Relaxed structures from a DFT study of the etch step HF(g) → HF (on 1 Ni) (HF splitting its H-F bond, starting over Ni and O) on bare NiO(100)

They can include metastable forms and reference structures, such as a clean host or a free molecule. Learned potentials proposed many of the starting structures, and made any amorphous part.

A slab (FHNi48O48), relaxed in r2SCAN+rVV10 with the first 32 atoms held:
98
Lattice="11.7369 0 0 0 11.7369 0 0 0 20" pbc="T T F"
O 1.479 1.464 6
O 4.413 1.464 6
O 7.348 1.464 6
O 10.282 1.464 6
Ni 0.016 2.931 6.016
Ni 2.951 2.931 6.016
Ni 5.885 2.931 6.016
Ni 8.819 2.931 6.016
O 1.479 4.398 6
O 4.413 4.398 6
O 7.348 4.398 6
O 10.282 4.398 6
Ni 0.016 5.865 6.016
Ni 2.951 5.865 6.016
Ni 5.885 5.865 6.016
Ni 8.819 5.865 6.016
O 1.479 7.332 6
O 4.413 7.332 6
O 7.348 7.332 6
O 10.282 7.332 6
Ni 0.016 8.799 6.016
Ni 2.951 8.799 6.016
Ni 5.885 8.799 6.016
Ni 8.819 8.799 6.016
O 1.479 10.266 6
O 4.413 10.266 6
O 7.348 10.266 6
O 10.282 10.266 6
Ni 0.016 11.733 6.016
Ni 2.951 11.733 6.016
Ni 5.885 11.733 6.016
Ni 8.819 11.733 6.016
O 2.923 0.017 8.069
O 11.735 0 8.076
Ni 1.449 1.452 8.052
Ni 4.403 1.467 8.063
Ni 7.336 1.464 8.056
Ni 10.266 1.461 8.054
O 0.018 2.921 8.068
O 2.916 2.915 8.078
O 5.865 2.934 8.058
O 8.799 2.938 8.051
Ni 1.469 4.4 8.063
Ni 4.402 4.4 8.055
Ni 7.335 4.4 8.058
Ni 10.267 4.401 8.053
O -0.001 5.864 8.055
O 2.936 5.864 8.057
O 5.867 5.864 8.056
O 8.802 5.865 8.056
Ni 1.466 7.334 8.056
Ni 4.403 7.333 8.058
Ni 7.334 7.332 8.056
Ni 10.269 7.333 8.058
O 2.939 8.797 8.052
O 5.867 8.8 8.056
O 8.797 8.795 8.054
O 11.734 8.796 8.056
Ni 1.463 10.267 8.058
Ni 4.402 10.266 8.053
Ni 7.335 10.266 8.058
Ni 10.266 10.263 8.056
O 5.865 11.734 8.056
O 8.796 11.731 8.056
O 4.409 1.463 10.123
O 7.326 1.463 10.112
O 10.242 1.492 10.077
Ni 5.87 2.932 10.102
Ni 8.783 2.931 10.097
Ni 2.981 2.992 10.131
Ni 11.68 2.978 10.1
O 1.451 4.417 10.121
O 4.404 4.416 10.114
O 7.324 4.402 10.118
O 10.251 4.412 10.108
Ni 2.917 5.885 10.101
Ni 5.858 5.873 10.102
Ni 8.782 5.87 10.101
Ni 11.72 5.881 10.101
O 1.452 7.338 10.112
O 4.391 7.334 10.117
O 7.32 7.332 10.115
O 10.254 7.329 10.115
Ni 2.915 8.798 10.096
Ni 5.854 8.799 10.101
Ni 8.778 8.794 10.102
Ni 11.72 8.801 10.103
O 10.223 10.231 10.102
O 1.48 10.258 10.081
O 4.399 10.261 10.107
O 7.318 10.266 10.115
Ni 2.966 11.699 10.105
Ni 5.866 11.734 10.101
Ni 8.788 11.735 10.102
Ni 11.653 11.672 10.195
O 1.555 1.564 10.279
H 1.194 1.204 11.217
F 0.419 0.437 12.023
